Relaxed structures: Pmc21 ScAlN2(110) [wurtzite (10-10)] on Amm2 KNbO3(010)

2 cells of ScAlN2(110) on 3 of KNbO3(010), with [1-10] along [10-1]; the film is strained by +2.5% and −1.2% in the plane and −1.1% along its normal. The learned potential PET-MAD placed the film on the substrate, for up to three pairs of terminations. DFT then relaxed up to 6 Å on each side of the interface, with the rest of the substrate held and the rest of the film rigid, and the same atoms of each slab alone.

The interface (28 Al, 21 K, 56 N, 21 Nb, 63 O and 28 Sc atoms), relaxed in r2SCAN+rVV10:
217
Lattice="3.9654 5.7014 0 -7.9309 5.7014 0 0 0 53.76" pbc="T T F"
O -1.982 1.568 7.163
O -5.947 7.27 7.163
O -1.982 7.27 7.163
K 0.002 0.03 8.129
K -3.964 5.731 8.129
K 0.002 5.731 8.129
O -3.966 3.104 8.419
O 0 3.104 8.419
O -3.965 8.806 8.419
Nb -1.983 2.7 8.518
Nb -5.948 8.402 8.518
Nb -1.983 8.402 8.518
O -5.948 4.515 9.748
O -1.983 4.515 9.748
O 1.983 4.515 9.748
O -1.983 1.567 9.952
O -5.949 7.269 9.952
O -1.984 7.269 9.952
O -0.001 0.091 11.289
K -3.962 2.858 11.314
K 0.003 2.858 11.314
Nb -5.934 5.601 11.266
Nb -1.968 5.601 11.266
Nb 1.997 5.601 11.266
O -3.967 5.793 11.289
O -0.001 5.793 11.289
K -3.962 8.559 11.314
O -1.983 1.504 12.707
O -5.948 4.355 12.681
O -1.983 4.355 12.681
O 1.983 4.355 12.681
O -5.948 7.205 12.707
O -1.983 7.205 12.707
Nb -1.983 2.756 14.115
O -3.965 2.938 14.115
O 0 2.938 14.115
K -3.965 5.684 14.115
K 0 5.684 14.115
Nb -5.948 8.457 14.115
Nb -1.983 8.457 14.115
O -3.965 8.639 14.115
K -3.965 11.385 14.115
O -1.983 1.504 15.523
O -5.948 4.355 15.548
O -1.983 4.355 15.548
O 1.983 4.355 15.548
O -5.948 7.205 15.523
O -1.983 7.205 15.523
O 0 0.087 16.956
K 0 2.833 16.956
Nb -5.948 5.606 16.956
Nb -1.983 5.606 16.956
Nb 1.983 5.606 16.956
O -3.965 5.788 16.956
O 0 5.788 16.956
K -3.965 8.534 16.956
K 0 8.534 16.956
O -1.983 1.504 18.39
O -5.948 4.355 18.364
O -1.983 4.355 18.364
O 1.983 4.355 18.364
O -5.948 7.205 18.39
O -1.983 7.205 18.39
Nb -1.983 2.756 19.798
O -3.965 2.938 19.798
O 0 2.938 19.798
K -3.965 5.684 19.798
K 0 5.684 19.798
Nb -5.948 8.457 19.798
Nb -1.983 8.457 19.798
O -3.965 8.639 19.798
K -3.965 11.385 19.798
O -1.992 1.516 21.248
O -1.962 4.344 21.238
O -5.938 7.186 21.206
O -1.978 7.152 21.193
O 1.98 4.364 21.299
O -2.011 9.99 21.28
Nb -1.971 5.69 22.536
K 0.048 2.845 22.588
O -3.968 5.672 22.608
K 0.004 8.538 22.604
K -4.012 8.582 22.563
O 0.009 0.13 22.689
Nb -5.928 5.57 22.67
Nb 2.008 5.637 22.711
O -0.021 5.777 22.706
O -2.2 7.295 23.907
O -5.747 7.207 24.05
O 2.07 4.337 24.14
O -1.954 4.455 24.102
O -6.033 4.426 24.161
O 1.94 7.096 24.223
O 0.053 2.892 25.333
O -4.039 2.969 25.308
Nb -1.95 3.025 25.282
Nb -1.96 8.318 25.402
Nb -5.922 8.364 25.442
K -0.076 0.066 25.598
K 0.27 5.513 25.775
K -3.96 5.654 25.932
O -3.955 8.798 25.964
O -1.648 6.939 26.528
O -6.082 7.126 26.803
O -2.095 3.737 26.931
N 1.835 4.994 28.251
Sc -4.318 9.528 28.382
Sc -0.828 7.058 28.478
N -0.117 2.463 28.58
N -3.922 5.343 28.553
Al -6.58 7.073 28.598
Al -2.534 4.137 28.654
N -2.437 8.235 28.833
Sc -1.489 1.139 29.247
Al 0.449 4.094 29.276
N -1.108 5.19 29.285
N -3.247 2.512 29.394
Sc -5.38 4.237 29.434
N -7.182 5.432 29.355
N -5.177 7.965 29.376
Al -3.632 6.902 29.493
N -1.061 1.086 31.295
Al -3.522 2.74 31.312
N 0.66 3.863 31.266
Sc -1.474 5.453 31.31
Al -7.518 5.617 31.293
Sc -5.509 8.354 31.343
N -4.968 3.957 31.409
N -3.292 6.65 31.367
Al -0.599 2.677 32.191
N -2.166 3.707 32.16
Sc 1.538 5.581 32.225
N -6.167 6.575 32.163
Sc -2.421 8.421 32.208
N -4.166 9.741 32.247
Al -4.566 5.552 32.261
N -0.199 6.874 32.258
N -0.309 2.448 34.128
N -4.274 5.299 34.128
Sc -2.492 4.069 34.152
N 1.966 5.407 34.217
Sc -6.458 6.92 34.152
Al -0.527 7.065 34.158
N -1.999 8.258 34.217
Al -4.492 9.916 34.158
N -3.146 2.32 35.029
N -7.111 5.171 35.029
Al -1.558 1.306 35.084
Al -5.523 4.157 35.084
Sc 0.566 4.18 35.091
N -1.179 5.493 35.111
Sc -3.399 7.031 35.091
N -5.144 8.344 35.111
N -1.26 1.082 36.993
Sc -3.443 2.702 37.016
N -5.225 3.932 36.993
Sc -7.408 5.553 37.016
Al -1.477 5.699 37.023
Al -5.443 8.549 37.023
N 1.015 4.04 37.081
N -2.95 6.891 37.081
Al 1.457 5.641 37.949
N -0.131 6.655 37.894
Al -2.509 8.492 37.949
N -4.097 9.505 37.894
Sc -0.385 2.813 37.956
N -2.129 4.127 37.975
Sc -4.35 5.664 37.956
N -6.095 6.977 37.975
N 0.065 2.673 39.946
Al -2.428 4.332 39.888
N 1.755 5.416 39.857
N -3.901 5.524 39.946
Sc -0.428 7.037 39.881
Al -6.393 7.183 39.888
N -2.21 8.267 39.857
Sc -4.394 9.888 39.881
Sc -1.335 1.446 40.821
N -3.08 2.76 40.84
Sc -5.301 4.297 40.821
Al 0.506 4.274 40.813
N -1.082 5.288 40.759
N -7.045 5.611 40.84
Al -3.459 7.125 40.813
N -5.047 8.139 40.759
Al -3.382 2.939 42.749
N 0.795 4.025 42.71
Al -7.348 5.79 42.749
N -3.17 6.876 42.71
N -0.905 1.274 42.822
N -4.87 4.124 42.822
Sc -1.384 5.64 42.755
Sc -5.35 8.49 42.755
Al -0.46 2.903 43.635
N -2.05 3.896 43.63
Sc 1.656 5.727 43.639
Al -4.425 5.754 43.635
N -6.016 6.747 43.63
Sc -2.31 8.577 43.639
N -0.051 7.063 43.667
N -4.016 9.914 43.667
N -0.145 2.678 45.557
N -4.111 5.528 45.557
Al -0.349 7.224 45.636
Al -4.314 10.075 45.636
Sc -2.354 4.247 45.657
N 2.106 5.536 45.671
Sc -6.319 7.097 45.657
N -1.86 8.386 45.671
Al -1.509 1.561 46.138
Al -5.475 4.412 46.138
N -0.936 5.595 46.387
N -4.902 8.446 46.387
N -2.984 2.49 46.498
N -6.949 5.341 46.498
Sc 0.65 4.388 46.555
Sc -3.316 7.238 46.555

The strained slab of Pmc21 ScAlN2(110) [wurtzite (10-10)] alone (28 Al, 56 N and 28 Sc atoms), relaxed in r2SCAN+rVV10:
112
Lattice="3.9654 5.7014 0 -7.9309 5.7014 0 0 0 32" pbc="T T F"
Sc -0.611 6.921 6.938
Sc -4.576 9.772 6.938
N -0.053 2.474 7.014
N -4.018 5.324 7.014
N 1.716 5.173 7.11
N -2.249 8.024 7.11
Al -2.662 4.218 7.348
Al -6.627 7.069 7.348
Sc -1.48 1.272 7.835
Sc -5.445 4.123 7.835
N -1.169 5.144 7.819
N -5.134 7.994 7.819
N -3.239 2.544 7.925
Al 0.392 4.069 7.859
N -7.204 5.394 7.925
Al -3.573 6.92 7.859
Al -3.556 2.765 9.849
N 0.659 3.835 9.822
Sc -1.509 5.501 9.842
Al -7.521 5.616 9.849
N -3.306 6.686 9.822
Sc -5.474 8.351 9.842
N -1.043 1.111 9.864
N -5.008 3.962 9.864
Al -0.605 2.704 10.735
N -2.191 3.739 10.671
Al -4.57 5.554 10.735
Sc 1.534 5.581 10.727
N -6.156 6.59 10.671
Sc -2.432 8.432 10.727
N -0.209 6.893 10.772
N -4.174 9.744 10.772
N -0.319 2.462 12.642
N -4.285 5.313 12.642
Sc -2.502 4.083 12.666
N 1.956 5.421 12.731
Sc -6.468 6.934 12.666
Al -0.537 7.079 12.673
N -2.01 8.271 12.731
Al -4.502 9.93 12.673
N -3.156 2.334 13.544
N -7.122 5.184 13.544
Al -1.568 1.32 13.598
Al -5.533 4.171 13.598
Sc 0.556 4.194 13.606
N -1.189 5.507 13.625
Sc -3.409 7.044 13.606
N -5.154 8.358 13.625
N -1.27 1.095 15.507
Sc -3.453 2.716 15.531
N -5.235 3.946 15.507
Sc -7.418 5.567 15.531
Al -1.487 5.712 15.537
Al -5.453 8.563 15.537
N 1.005 4.054 15.596
N -2.96 6.905 15.596
N -0.141 6.668 16.408
N -4.107 9.519 16.408
Sc -0.395 2.827 16.471
N -2.139 4.14 16.49
Sc -4.36 5.678 16.471
Al 1.447 5.655 16.463
N -6.105 6.991 16.49
Al -2.519 8.505 16.463
Al -2.438 4.346 18.402
N 1.745 5.43 18.372
Sc -0.438 7.051 18.395
Al -6.403 7.196 18.402
N -2.22 8.281 18.372
Sc -4.404 9.902 18.395
N 0.055 2.687 18.461
N -3.911 5.538 18.461
Sc -1.345 1.46 19.335
Sc -5.311 4.311 19.335
Al 0.496 4.288 19.328
N -1.092 5.301 19.273
Al -3.469 7.138 19.328
N -5.057 8.152 19.273
N -3.09 2.773 19.355
N -7.055 5.624 19.355
N 0.785 4.039 21.225
N -3.18 6.889 21.225
N -0.915 1.287 21.336
Al -3.392 2.953 21.263
N -4.88 4.138 21.336
Sc -1.394 5.653 21.27
Al -7.358 5.803 21.263
Sc -5.36 8.504 21.27
Al -0.47 2.917 22.149
N -2.061 3.91 22.144
Al -4.435 5.768 22.149
N -6.026 6.761 22.144
Sc 1.646 5.74 22.154
N -0.061 7.077 22.181
Sc -2.32 8.591 22.154
N -4.027 9.927 22.181
N -0.155 2.691 24.072
N -4.121 5.542 24.072
Sc -2.364 4.26 24.171
N 2.096 5.549 24.185
Sc -6.329 7.111 24.171
Al -0.359 7.238 24.15
N -1.87 8.4 24.185
Al -4.324 10.088 24.15
Al -1.52 1.575 24.652
Al -5.485 4.426 24.652
N -0.946 5.609 24.902
N -4.912 8.46 24.902
N -2.994 2.504 25.012
N -6.959 5.354 25.012
Sc 0.64 4.401 25.069
Sc -3.326 7.252 25.069
